Relaxed structures: amorphous Al72Si13Ti8Hf7 oxide

A learned potential made each cell by melting and quenching, and DFT then relaxed it at 0 K.

A cell of the glass, with its volume free (Al28Hf3O64Si5Ti3), relaxed in r2SCAN+rVV10:
103
Lattice="10.5681 0 0 0 10.5681 0 0 0 10.5681" pbc="T T T"
O 1.555 2.433 0.006
Al 2.921 6.32 0.323
O 10.452 4.209 0.464
O 9.203 7.029 0.462
Al 5.173 0.341 0.62
O 9.22 1.738 0.671
O 4.589 6.855 0.747
Al 1.645 4.107 0.842
O 8.829 9.449 0.853
Al 7.928 0.403 1.069
Al 2.149 1.133 1.164
O 5.59 3.68 1.329
O 3.928 1.325 1.379
Si 7.035 4.413 1.453
O 1.888 5.783 1.63
O 1.675 8.682 1.588
O 6.144 10.009 1.757
Al 9.041 7.997 1.879
O 6.855 5.937 1.973
Al 4.305 2.879 2.204
O 2.628 3.508 2.251
Al 5.287 6.508 2.319
O 1.037 0.927 2.398
Al 9.091 2.325 2.413
O 8.142 3.741 2.358
O 7.958 0.951 2.737
Si 1.37 8.305 3.094
O 10.349 7.837 3.156
O 7.944 8.244 3.237
Al 2.249 5.052 3.297
O 4.222 5.501 3.303
Al 6.482 9.249 3.253
O 5.221 7.968 3.366
O 4.887 2.372 3.731
O 2.39 7.23 3.805
O 0.534 4.942 3.859
Al 0.486 0.71 4.01
O 9.808 2.036 3.992
O 1.528 9.524 4.183
O 9.622 10.147 4.435
Al 3.917 7.798 4.52
Al 9.22 8.47 4.477
Al 8.303 0.82 4.561
O 6.788 10.105 4.77
O 2.89 4.117 4.938
Al 4.381 5.003 4.986
Si 5.557 2.61 5.143
O 7.087 2.077 5.189
O 1.752 1.173 5.309
Si 10.426 4.596 5.256
O 4.142 9.259 5.535
O 5.735 4.17 5.558
O 8.891 4.243 5.565
O 4.135 6.558 5.78
Al 2.349 2.732 5.928
O 9.242 7.633 5.999
O 0.689 3.452 6.107
Al 5.874 9.444 6.134
Hf 2.21 9.917 6.129
O 4.406 2.031 6.238
O 9.041 1.215 6.398
Al 8.261 2.807 6.365
O 0.309 5.771 6.427
O 6.61 7.959 6.504
O 0.363 9.659 6.944
O 2.232 7.864 6.964
Al 7.893 7.034 7.084
Si 3.442 6.783 7.282
Hf 0.202 7.652 7.54
O 5.826 10.537 7.568
O 2.902 0.332 7.71
Al 9.827 0.329 7.678
Ti 0.947 4.522 7.749
O 2.843 5.33 7.665
Al 4.5 1.137 7.776
O 7.27 2.712 7.83
O 2.246 2.981 7.837
O 7.807 5.432 7.879
O 4.618 7.403 8.175
O 8.941 7.391 8.494
O 10.053 3.736 8.64
O 5.136 4.581 8.607
Ti 6.817 4.18 8.7
O 8.588 10.064 8.657
O 0.253 1.27 8.774
Al 3.59 3.849 8.811
O 0.583 6.045 8.864
Al 2.085 1.358 9.027
Al 6.862 10.175 8.98
O 4.036 2.087 9.176
O 0.231 8.693 9.439
O 6.774 8.495 9.65
Hf 9.406 5.49 9.786
Ti 4.946 8.08 9.832
Al 9.01 8.626 9.808
O 2.753 7.714 9.875
O 4.565 9.806 9.966
Al 10.315 2.518 10.057
O 2.832 4.683 10.174
O 2.111 0.065 10.323
O 6.71 0.78 10.317
O 7.633 4.489 10.431
Al 1.655 8.961 10.421

A cell of the glass, with its volume free (Al28Hf3O64Si5Ti3), relaxed in r2SCAN+rVV10:
103
Lattice="10.4696 0 0 0 10.4696 0 0 0 10.4696" pbc="T T T"
Al 6.583 2.487 0.04
O 8.322 2.969 0.081
O 5.063 9.668 0.434
O 3.844 4.35 0.76
O 1.358 6.032 0.783
O 7.403 7.97 0.93
Al 5.641 8.004 0.997
Al 1.056 7.754 1.064
O 9.833 8.139 1.101
O 5.102 2.015 1.224
O 6.421 4.024 1.333
Al 8.201 4.215 1.319
O 1.3 0.141 1.367
O 8.82 0.814 1.485
O 1.295 3.471 1.585
Si 4.871 3.616 1.738
O 8.964 5.712 1.721
Al 4.91 0.327 1.841
Hf 0.157 1.871 1.792
O 2.256 8.362 2.242
Al 8.667 7.502 2.303
Hf 0.461 5.028 2.461
O 9.264 3.41 2.61
O 5.002 7.512 2.589
O 6.393 10.32 2.551
Si 7.947 0.246 2.737
Al 1.863 10.099 2.951
O 3.652 0.266 3.137
Al 3.265 7.201 3.103
O 2.503 5.629 3.176
O 4.5 3.787 3.3
O 0.04 6.978 3.294
O 8.639 9.329 3.272
O 0.647 1.121 3.562
O 7.932 1.356 3.893
O 7.604 7.219 3.863
Al 8.427 2.963 4.136
Al 2.763 4.115 4.135
O 0.907 3.994 4.259
Al 5.624 7.545 4.334
O 7.149 4.065 4.463
O 1.43 9.379 4.526
O 2.634 2.322 4.586
O 3.794 7.84 4.716
Al 3.868 1.137 4.766
Si 10.373 6.762 4.897
Al 8.171 8.865 4.94
Al 0.903 2.211 5.002
Al 5.366 4.105 5.012
O 9.294 5.472 4.952
Al 7.525 5.761 5.014
O 5.734 5.929 4.963
O 5.176 2.142 5.379
O 9.56 2.792 5.496
O 9.694 8.08 5.512
O 3.65 4.461 5.63
O 6.481 8.61 5.632
Al 2.716 8.861 5.616
O 1.016 6.129 5.841
Al 0.201 9.678 5.853
O 8.938 10.211 5.909
O 3.53 10.371 6.029
Al 0.015 4.564 6.087
O 0.62 0.96 6.348
Al 9.019 1.375 6.548
O 1.285 3.479 6.728
O 5.938 4.041 6.807
O 7.713 6.528 6.806
O 7.298 1.603 6.885
O 1.413 8.75 6.884
Al 3.016 3.815 7.12
Ti 5.721 2.065 7.23
Al 6.569 7.839 7.259
O 3.242 2.116 7.58
O 9.569 4.823 7.586
O 5.19 6.797 7.729
Al 3.407 0.305 7.81
O 5.114 0.488 8.211
O 9.445 1.763 8.201
Si 8.579 5.923 8.156
Hf 0.973 2.08 8.285
O 3.6 8.811 8.326
Ti 5.707 4.774 8.393
O 3.808 4.646 8.513
Al 1.831 8.226 8.463
O 6.911 8.759 8.723
O 1.887 0.308 8.793
O 2.584 6.658 8.836
Si 4.115 7.317 8.831
O 9.242 7.16 8.94
O 5.806 3.037 9.05
O 7.325 5.367 9.081
O 1.523 3.771 9.319
Al 6.037 10.103 9.418
O 9.472 9.95 9.685
Al 8.878 1.225 9.89
O 7.099 0.877 9.976
O 1.328 8.618 10.035
Ti 2.506 4.954 10.088
Al 8.722 8.369 10.114
O 0.216 1.599 10.224
Al 0.752 10.286 10.17
O 4.737 7.062 10.283

A cell of the glass, with its volume free (Al28Hf2O62Si5Ti3), relaxed in r2SCAN+rVV10:
100
Lattice="10.3378 0 0 0 10.3378 0 0 0 10.3378" pbc="T T T"
O 9.302 8.697 0.049
O 1.636 2.277 0.076
O 6.641 8.146 0.209
Si 3.2 1.859 0.534
Al 5.126 9.006 0.508
O 3.579 8.114 0.707
O 3.182 0.259 0.777
O 1.13 9.143 0.811
O 9.942 4.26 0.925
Al 3.72 6.244 0.915
O 0.286 6.656 1.289
O 9.292 1.848 1.377
O 7.022 5.248 1.399
Si 2.611 9.24 1.417
Al 0.555 2.726 1.532
Al 6.941 7.006 1.544
Al 9.995 8.299 1.592
O 5.53 10.131 1.783
O 3.333 2.683 1.907
O 5.338 7.116 2.198
O 8.383 7.644 2.359
Ti 9.945 5.251 2.518
O 3.034 5.832 2.46
O 6.214 2.495 2.723
Al 6.797 4.19 2.79
Al 9.457 0.963 2.894
O 0.973 1.359 2.85
O 7.92 0.09 3.046
O 0.739 3.895 3.002
O 2.575 9.191 3.005
O 10.119 9.425 3.085
Ti 6.117 0.73 3.165
O 8.454 4.387 3.429
Al 4.397 6.244 3.402
O 5.209 4.637 3.489
Hf 4.066 2.982 3.697
Al 8.31 8.812 3.675
Al 1.369 10.175 3.748
O 4.509 1.011 4.183
O 9.868 6.291 4.278
O 9.515 1.951 4.444
O 6.709 8.625 4.548
Al 0.651 3.041 4.589
O 7.088 6.01 4.862
O 2.412 3.121 4.986
O 4.576 6.981 4.953
O 6.844 1.035 5.148
Al 8.573 4.998 5.216
Si 6.128 7.223 5.253
O 9.04 8.597 5.318
O 1.461 0.22 5.429
Si 9.919 7.235 5.623
Al 8.27 1.971 5.705
O 4.876 3.013 5.662
O 10.242 4.151 5.818
Al 5.175 1.152 5.954
O 7.641 3.601 6.002
O 1.012 7.627 6.102
Hf 7.552 9.601 6.448
O 8.94 6.315 6.637
Al 3.133 3.012 6.69
O 5.555 9.908 6.706
Si 2.319 0.074 6.779
O 3.494 1.233 6.791
O 8.679 0.776 6.899
O 6.276 7.54 6.877
O 3.079 8.99 6.912
Ti 5.988 3.677 7.074
Al 0.763 4.533 7.376
O 2.182 5.587 7.352
Al 2.203 7.407 7.387
O 1.576 2.944 7.613
O 6.026 1.942 7.659
Al 4.729 8.632 7.653
O 4.176 4.021 7.757
Al 7.65 6.681 7.91
O 6.517 5.158 7.975
O 8.037 8.532 8.131
O 1.487 0.239 8.183
O 3.914 7.152 8.155
Al 3.638 5.471 8.649
Al 0.717 1.826 8.783
O 0.064 5.288 8.821
O 1.121 7.856 8.844
O 9.623 2.888 8.91
Al 5.623 1.039 9.137
O 5.013 9.663 9.169
O 9.904 0.604 9.509
O 8.059 5.966 9.543
Al 0.438 9.414 9.454
Al 9.092 4.418 9.662
Al 7.812 9.209 9.732
O 7.248 0.579 9.788
O 4.421 2.07 9.867
Al 6.577 4.909 9.95
Al 0.907 6.403 9.899
Al 8.581 1.804 9.994
O 7.511 3.382 9.96
O 4.902 5.467 10.1
O 2.492 5.709 10.06

A cell of the glass, with its volume free (Al26Hf3O61Si5Ti3), relaxed in r2SCAN+rVV10:
98
Lattice="10.2271 0 0 0 10.2271 0 0 0 10.2271" pbc="T T T"
O 0.174 0.542 0.192
O 3.813 4.366 0.169
Si 3.111 5.815 0.231
O 1.107 3.138 0.343
Al 1.771 10.109 0.306
O 6.621 3.626 0.545
Al 0.528 7.385 0.524
O 1.502 5.799 0.646
Si 6.28 9.445 0.91
O 3.627 2.21 1.044
O 3.946 6.904 1.02
O 6.476 7.85 1
O 4.751 10.014 1.025
O 8.835 2.138 1.131
O 9.253 8.316 1.097
Al 4.939 3.416 1.392
O 9.117 5.081 1.546
Ti 9.138 0.203 1.562
Al 8.03 3.594 1.711
Ti 0.691 4.194 1.826
Ti 8.197 6.868 1.802
O 7.363 10.195 1.805
O 2.282 0.045 1.989
Al 5.151 7.042 2.259
O 1.212 7.742 2.293
Al 3.864 1.028 2.377
O 5.483 2.013 2.573
O 6.631 6.066 2.552
O 4.717 4.621 2.731
O 10.208 3.095 3.003
O 2.013 4.85 3.014
Al 1.246 9.349 3.077
O 9.94 10.201 3.132
O 7.462 3.655 3.394
Al 1.972 6.585 3.398
O 8.871 7.124 3.358
O 5.674 8.377 3.391
O 3.665 7.059 3.629
O 3.145 2.403 3.868
Al 6.274 4.967 3.896
O 4.028 0.098 3.983
Al 3.569 4.109 4.055
Hf 6.255 2.159 4.389
Al 3.877 8.621 4.416
O 6.818 0.222 4.484
Al 9.4 3.089 4.565
O 2 8.934 4.628
Si 6.443 8.907 4.697
O 0.937 6.577 4.885
O 5.289 3.931 4.987
O 9.568 4.752 5.022
Al 3.442 1.289 5.187
O 8.186 2.038 5.206
O 6.981 5.894 5.277
Hf 8.914 6.643 5.298
O 7.896 8.542 5.309
O 2.788 4.851 5.501
Al 8.284 0.282 5.722
O 0.615 2.835 5.712
Al 1.019 4.681 5.708
O 5.165 8.622 5.758
Al 1.227 7.995 5.939
O 4.951 1.729 6.012
O 9.942 0.422 6.348
O 2.307 0.943 6.426
Si 0.833 1.531 6.724
O 9.894 7.836 6.71
O 2.577 7.635 6.921
O 7.13 0.191 7.062
Al 6.669 5.637 7.063
O 4.882 6.146 7.099
Al 3.159 5.454 7.227
O 8.544 5.757 7.311
Al 5.015 2.887 7.351
O 1.102 5.102 7.433
Al 5.303 7.871 7.383
O 3.509 3.735 7.771
O 6.466 3.916 7.757
O 6.923 7.398 7.836
Al 8.736 7.626 8.139
O 0.839 2.091 8.284
Al 9.853 5.198 8.398
Si 7.7 0.127 8.535
O 4.346 8.848 8.527
Al 2.789 8.012 8.602
O 4.921 1.89 8.825
O 8.783 9.24 8.804
O 3.039 6.289 8.903
O 8.174 1.633 8.952
Al 7.365 3.247 9.153
O 9.063 3.852 9.214
Al 4.601 0.226 9.391
O 2.84 0.61 9.401
Hf 2.826 2.672 9.422
O 9.751 6.703 9.351
O 6.426 9.999 9.555
Al 9.879 2.213 9.74
O 1.668 8.475 9.865

A cell of the glass, with its volume free (Al28Hf3O64Si5Ti3), relaxed in r2SCAN+rVV10:
103
Lattice="10.3391 0 0 0 10.3391 0 0 0 10.3391" pbc="T T T"
Al 5.984 6.044 0.018
Al 5.335 8.97 0.045
O 1.235 10.221 0.201
O 6.91 9.668 0.35
O 1.704 4.079 0.421
O 7.644 6.667 0.367
Al 2.811 0.448 0.476
Al 7.735 3.206 0.56
Al 9.175 5.917 0.639
O 6.269 4.343 0.733
Al 2.652 5.549 0.708
Al 5.094 2.896 0.777
O 9.295 9.712 0.87
O 4.171 9.896 1.05
O 0.347 2.178 1.268
O 9.234 4.267 1.256
O 5.577 7.661 1.294
O 3.732 3.907 1.674
Hf 7.896 8.405 1.651
O 9.681 7.137 1.774
Al 2.045 2.981 1.853
O 8.092 2.241 2.041
Hf 0.296 0.113 2.061
O 2.615 1.258 2.068
O 2.068 6.412 2.081
O 5.387 1.994 2.377
Al 4.428 0.507 2.561
Al 9.732 2.916 2.712
Al 0.781 7.303 2.777
Al 5.211 7.727 3.017
O 1.425 9.013 3.085
Al 4.526 4.276 3.211
O 5.662 9.632 3.206
O 1.088 3.591 3.251
O 8.841 9.14 3.331
Al 6.993 2.509 3.373
O 4.79 5.996 3.441
O 6.98 7.279 3.459
O 10.123 1.246 3.649
O 6.24 4.074 3.671
O 8.741 3.38 4.14
O 3.586 0.366 4.19
O 3.521 3.291 4.259
Al 6.449 5.721 4.315
O 0.045 6.995 4.384
O 4.064 8.194 4.367
Al 2.511 9.242 4.534
O 6.79 1.576 4.878
Al 1.821 3.893 4.863
Hf 8.475 7.848 4.905
O 8.124 5.686 5.037
Ti 5.44 9.887 5.106
Al 10.046 0.424 5.158
Al 3.411 1.827 5.192
O 2.555 5.516 5.247
Si 8.979 4.341 5.412
O 0.245 4.656 5.629
Al 3.765 6.853 5.642
O 6.847 9.06 5.597
O 1.464 10.333 5.636
Al 1.032 6.319 5.678
O 5.638 6.423 5.812
O 2.086 7.935 5.764
O 9.619 9.204 5.865
O 2.012 2.475 6.025
O 4.787 1.282 6.168
Si 6.137 2.216 6.253
O 5.624 3.72 6.341
O 9.916 1.526 6.556
O 4.313 9.212 6.61
Al 0.787 8.805 6.739
O 8.411 3.672 6.769
O 8.031 7.326 7.07
Al 1.263 1.204 7.182
O 0.53 6.975 7.284
O 3.864 6.307 7.409
Al 4.862 4.747 7.539
Ti 6.418 7.019 7.486
O 6.947 1.642 7.554
Ti 8.713 2.167 7.821
O 3.031 0.972 7.955
Si 4.035 9.941 8.015
O 0.763 9.983 8.023
O 3.713 3.69 8.272
O 6.228 5.414 8.477
O 1.244 2.474 8.705
Si 2.891 2.471 8.794
O 8.679 0.466 8.877
Si 0.462 6.742 8.912
O 5.34 10.31 8.888
Al 3.623 7.111 8.97
O 3.262 8.883 8.986
O 5.521 7.719 9.076
Al 6.953 0.597 9.414
O 9.985 7.994 9.432
O 8.908 3.013 9.472
O 10.061 5.399 9.488
O 1.969 6.577 9.512
Al 10.083 9.755 9.524
O 3.596 1.983 10.19
O 6.453 2.09 10.204
Al 0.137 3.513 10.19
O 4.174 5.947 10.239

A cell of the glass, with its volume free (Al28Hf2O62Si5Ti3), relaxed in r2SCAN+rVV10:
100
Lattice="10.3498 0 0 0 10.3498 0 0 0 10.3498" pbc="T T T"
Si 2.083 0.126 0.281
Ti 6.312 2.806 0.299
O 2.038 3.915 0.445
Al 3.582 4.913 0.501
O 9.338 4.993 0.512
O 9.877 7.538 0.524
Al 9.541 1.167 0.561
O 2.831 6.548 0.627
O 1.712 8.925 0.557
Ti 5.282 10.308 0.654
O 8.078 2.272 0.763
O 7.391 7.232 0.947
Ti 8.118 9.123 1.239
O 5.171 1.935 1.508
O 2.143 0.994 1.584
O 10.286 2.597 1.632
Al 8.907 6.428 1.571
Al 1.688 2.651 1.666
Al 8.78 3.709 1.65
O 9.743 10.09 1.749
Al 0.351 8.56 1.768
O 4.196 9.543 1.841
O 6.81 10.096 1.814
O 7.011 4.229 1.854
O 4.254 5.321 2.132
Al 2.893 6.597 2.446
O 9.464 5.096 2.836
O 1.486 7.773 2.832
O 9.021 7.867 2.803
O 2.857 2.93 2.925
Al 5.736 4.788 2.923
Al 4.472 2.173 3.118
O 1.862 5.314 3.353
Al 4.205 9.558 3.608
O 3.661 7.491 3.837
Si 0.296 5.257 3.922
O 4.981 0.786 3.988
O 5.174 3.516 4.021
O 6.044 6.023 4.171
O 5.715 8.884 4.309
Al 2.499 3.784 4.411
O 7.842 4.265 4.702
Al 9.035 7.875 4.674
O 0.627 3.858 4.751
O 0.037 6.587 4.768
Al 5.117 7.364 4.839
O 2.799 9.781 4.752
O 8.381 1.348 4.913
Hf 1.772 7.954 4.884
O 0.16 9.071 5.078
O 8.168 9.341 5.182
Hf 6.566 0.114 5.287
O 3.186 2.375 5.403
Si 7.098 5.514 5.399
Al 9.596 0.18 5.602
Al 7.807 2.813 5.603
O 3.445 4.765 5.605
O 7.951 6.816 5.632
O 0.698 1.385 5.832
Al 2.559 0.795 5.932
Al 4.773 3.391 5.87
O 6.228 2.156 6.036
Al 0.375 3.04 6.35
O 6.09 4.848 6.524
O 2.049 6.722 6.456
O 4.836 7.617 6.482
O 8.99 3.24 6.875
Si 2.52 5.244 6.917
O 4.309 0.419 6.971
O 1.455 4.076 7.234
O 9.398 0.001 7.416
O 6.761 0.089 7.362
O 1.977 10.216 7.393
Al 5.568 1.481 7.731
O 4.725 3.072 7.671
Al 4.418 6.991 7.982
O 3.617 5.419 8.125
O 8.96 5.582 8.216
Al 3.495 9.782 8.164
Al 0.501 10.019 8.284
Si 8.729 4.01 8.378
Al 5.534 4.523 8.38
Al 8.007 9.755 8.375
O 0.569 8.328 8.624
O 8.159 8.006 8.702
O 3.338 8.123 8.74
O 7.184 3.711 8.863
O 5.79 6.312 8.86
Al 9.731 7.031 8.96
O 9.947 3.24 9.156
O 0.96 6.036 9.259
O 5.893 1.388 9.528
Al 1.907 7.509 9.708
Al 6.772 7.46 9.663
O 3.455 0.234 9.757
O 0.734 0.684 9.783
O 5.927 9.008 9.864
Al 0.518 4.515 9.981
O 8.506 10.268 10.003
O 4.976 4.127 10.118
